Relaxed structures: Im-3m W(110) on R-3c Al2O3(0001)

11 cells of W(110) on 4 of Al2O3(0001), with [1-15] along [10-10]; the film is strained by +3.6% and −2.8% in the plane and −0.1% along its normal. The learned potential PET-MAD placed the film on the substrate, for up to three pairs of terminations. DFT then relaxed up to 6 Å on each side of the interface, with the rest of the substrate held and the rest of the film rigid, and the same atoms of each slab alone.

The interface (Al64O96W66), relaxed in r2SCAN+rVV10:
226
Lattice="0 8.2256 0 -9.4981 0 0 0 0 43.2" pbc="T T F"
Al -4.748 2.742 7.074
Al 0.001 2.742 7.074
Al -7.123 6.855 7.074
Al -2.374 6.855 7.074
O -6.249 0.062 7.267
O -1.5 0.062 7.267
O -8.694 1.268 7.267
O -3.945 1.268 7.267
O -6.427 2.781 7.266
O -1.678 2.781 7.266
O -8.623 4.175 7.267
O -3.874 4.175 7.267
O -6.32 5.381 7.267
O -1.571 5.381 7.267
O -8.802 6.894 7.266
O -4.053 6.894 7.266
Al -7.123 1.37 8.149
Al -2.374 1.37 8.149
Al -4.749 5.483 8.149
Al 0 5.483 8.149
Al -4.749 0 8.413
Al 0 0 8.413
Al -7.123 4.112 8.413
Al -2.374 4.112 8.413
O -7.861 0.089 9.414
O -3.112 0.089 9.414
O -5.646 1.371 9.415
O -0.896 1.371 9.415
O -7.864 2.649 9.413
O -3.115 2.649 9.413
O -5.486 4.202 9.414
O -0.737 4.202 9.414
O -8.02 5.484 9.415
O -3.271 5.484 9.415
O -5.489 6.762 9.413
O -0.74 6.762 9.413
Al -4.749 2.741 10.288
Al 0 2.741 10.288
Al -7.123 6.854 10.288
Al -2.375 6.854 10.288
Al -7.124 1.371 10.745
Al -2.375 1.371 10.745
Al -4.749 5.484 10.745
Al 0 5.484 10.745
O -8.771 1.482 11.591
O -4.022 1.482 11.591
O -6.203 2.742 11.591
O -1.454 2.742 11.591
O -8.771 4.001 11.591
O -4.022 4.001 11.591
O -6.396 5.595 11.591
O -1.647 5.595 11.591
O -8.578 6.855 11.591
O -3.829 6.855 11.591
O -6.396 8.114 11.591
O -1.647 8.114 11.591
Al -4.749 0 12.429
Al 0 0 12.429
Al -7.124 4.113 12.429
Al -2.375 4.113 12.429
Al -4.749 2.742 12.911
Al 0 2.742 12.911
Al -7.124 6.855 12.911
Al -2.375 6.855 12.911
O -8.044 0 13.749
O -3.295 0 13.749
O -5.476 1.26 13.749
O -0.727 1.26 13.749
O -7.851 2.853 13.749
O -3.102 2.853 13.749
O -5.669 4.113 13.749
O -0.92 4.113 13.749
O -7.851 5.372 13.749
O -3.102 5.372 13.749
O -5.476 6.966 13.749
O -0.727 6.966 13.749
Al -7.124 1.371 14.588
Al -2.375 1.371 14.588
Al -4.749 5.484 14.588
Al 0 5.484 14.588
Al -4.749 0 15.07
Al 0 0 15.07
Al -7.124 4.113 15.07
Al -2.375 4.113 15.07
O -6.396 0.111 15.908
O -1.647 0.111 15.908
O -8.578 1.371 15.908
O -3.829 1.371 15.908
O -6.396 2.631 15.908
O -1.647 2.631 15.908
O -8.771 4.224 15.908
O -4.022 4.224 15.908
O -6.203 5.484 15.908
O -1.454 5.484 15.908
O -8.771 6.743 15.908
O -4.022 6.743 15.908
Al -4.749 2.742 16.746
Al 0 2.742 16.746
Al -7.124 6.855 16.746
Al -2.375 6.855 16.746
Al -7.124 1.371 17.229
Al -2.375 1.371 17.229
Al -4.749 5.484 17.229
Al 0 5.484 17.229
O -5.476 1.482 18.067
O -0.727 1.482 18.067
O -8.044 2.742 18.067
O -3.295 2.742 18.067
O -5.476 4.001 18.067
O -0.727 4.001 18.067
O -7.851 5.595 18.067
O -3.102 5.595 18.067
O -5.669 6.855 18.067
O -0.92 6.855 18.067
O -7.851 8.114 18.067
O -3.102 8.114 18.067
Al -9.497 0.003 18.908
Al -7.12 4.114 18.896
Al -2.377 4.107 18.91
Al -4.749 8.223 18.881
Al -9.49 2.743 19.392
Al -4.756 2.731 19.383
Al -2.367 6.849 19.387
Al -7.129 6.856 19.38
O -6.218 0.004 20.207
O -1.462 0.009 20.239
O -3.994 1.257 20.208
O -6.416 2.842 20.212
O -6.389 5.381 20.201
O -4 6.91 20.233
O -8.777 6.963 20.237
O -8.749 1.286 20.264
O -1.619 2.822 20.276
O -8.623 4.123 20.265
O -3.824 4.09 20.255
O -1.645 5.37 20.29
Al -2.369 1.326 21.215
Al -7.103 1.394 21.212
Al -4.762 5.454 21.189
Al -0.009 5.505 21.245
Al -4.766 8.219 21.439
Al -2.357 4.056 21.526
Al -7.131 4.153 21.477
Al -9.474 8.211 21.511
O -3.215 0.057 22.345
O -5.609 1.326 22.303
O -5.543 4.201 22.302
O -8.005 5.506 22.33
O -5.427 6.788 22.321
O -7.878 0.126 22.396
O -0.818 1.28 22.447
O -3.026 2.609 22.415
O -0.765 6.822 22.38
O -7.785 2.779 22.452
O -0.814 4.207 22.527
O -3.264 5.29 22.52
Al -4.732 2.744 22.813
Al -2.456 6.807 22.814
Al -7.07 6.873 22.84
Al -9.461 2.727 22.863
W -2.59 1.951 24.965
W -0.782 4.164 25.025
W -3.367 4.934 24.973
W -6.823 0.419 25.073
W -0.007 1.072 25.112
W -7.687 3.304 25.061
W -5.949 5.565 25.131
W -4.196 7.899 25.063
W -8.536 6.296 25.152
W -5.113 2.638 25.338
W -1.595 7.107 25.253
W -0.368 2.608 27.222
W -2.925 3.381 27.242
W -3.796 6.358 27.244
W -6.385 7.116 27.24
W -2.073 0.398 27.285
W -4.662 1.093 27.301
W -7.288 1.86 27.273
W -5.534 4.146 27.32
W -8.139 4.84 27.263
W -1.22 5.588 27.288
W -8.964 7.853 27.281
W -6.825 0.369 29.51
W -9.418 1.122 29.508
W -2.505 1.88 29.497
W -5.097 2.617 29.521
W -7.699 3.353 29.507
W -0.783 4.109 29.511
W -3.37 4.865 29.505
W -5.964 5.611 29.509
W -8.547 6.354 29.504
W -1.646 7.104 29.51
W -4.236 7.847 29.507
W -2.076 0.372 31.738
W -4.667 1.12 31.738
W -7.257 1.868 31.738
W -0.349 2.616 31.738
W -2.94 3.364 31.738
W -5.53 4.111 31.738
W -8.12 4.859 31.738
W -1.213 5.607 31.738
W -3.803 6.355 31.738
W -6.394 7.103 31.738
W -8.984 7.85 31.738
W -6.824 0.371 33.962
W -9.414 1.119 33.962
W -2.507 1.867 33.962
W -5.097 2.615 33.962
W -7.687 3.362 33.962
W -0.78 4.11 33.962
W -3.37 4.858 33.962
W -5.96 5.606 33.962
W -8.551 6.353 33.962
W -1.643 7.101 33.962
W -4.234 7.849 33.962
W -2.078 0.369 36.107
W -4.668 1.117 36.107
W -7.259 1.865 36.107
W -0.351 2.612 36.107
W -2.941 3.36 36.107
W -5.532 4.108 36.107
W -8.122 4.856 36.107
W -1.214 5.604 36.107
W -3.805 6.351 36.107
W -6.395 7.099 36.107
W -8.985 7.847 36.107

The strained slab of Im-3m W(110) alone (W66), relaxed in r2SCAN+rVV10:
66
Lattice="0 8.2256 0 -9.4981 0 0 0 0 24" pbc="T T F"
W -6.798 0.27 6.503
W -9.388 1.018 6.503
W -2.48 1.766 6.503
W -5.071 2.514 6.503
W -7.661 3.261 6.503
W -0.753 4.009 6.503
W -3.344 4.757 6.503
W -5.934 5.505 6.503
W -8.524 6.253 6.503
W -1.617 7 6.503
W -4.207 7.748 6.503
W -2.049 0.27 8.649
W -4.64 1.018 8.649
W -7.23 1.766 8.649
W -0.322 2.514 8.649
W -2.913 3.261 8.649
W -5.503 4.009 8.649
W -8.093 4.757 8.649
W -1.186 5.505 8.649
W -3.776 6.252 8.649
W -6.367 7 8.649
W -8.957 7.748 8.649
W -6.798 0.27 10.893
W -9.389 1.018 10.893
W -2.481 1.766 10.893
W -5.072 2.514 10.893
W -7.662 3.261 10.893
W -0.754 4.009 10.893
W -3.345 4.757 10.893
W -5.935 5.505 10.893
W -8.525 6.253 10.893
W -1.618 7 10.893
W -4.208 7.748 10.893
W -2.049 0.271 13.119
W -4.64 1.018 13.119
W -7.23 1.766 13.119
W -0.322 2.514 13.119
W -2.913 3.262 13.119
W -5.503 4.01 13.119
W -8.093 4.757 13.119
W -1.186 5.505 13.119
W -3.776 6.253 13.119
W -6.367 7.001 13.119
W -8.957 7.748 13.119
W -6.797 0.269 15.344
W -9.387 1.017 15.344
W -2.48 1.765 15.344
W -5.07 2.513 15.344
W -7.66 3.26 15.344
W -0.752 4.008 15.344
W -3.343 4.756 15.344
W -5.933 5.504 15.344
W -8.524 6.251 15.344
W -1.616 6.999 15.344
W -4.206 7.747 15.344
W -2.051 0.267 17.488
W -4.641 1.015 17.488
W -7.231 1.763 17.488
W -0.324 2.511 17.488
W -2.914 3.258 17.488
W -5.504 4.006 17.488
W -8.095 4.754 17.488
W -1.187 5.502 17.488
W -3.777 6.249 17.488
W -6.368 6.997 17.488
W -8.958 7.745 17.488
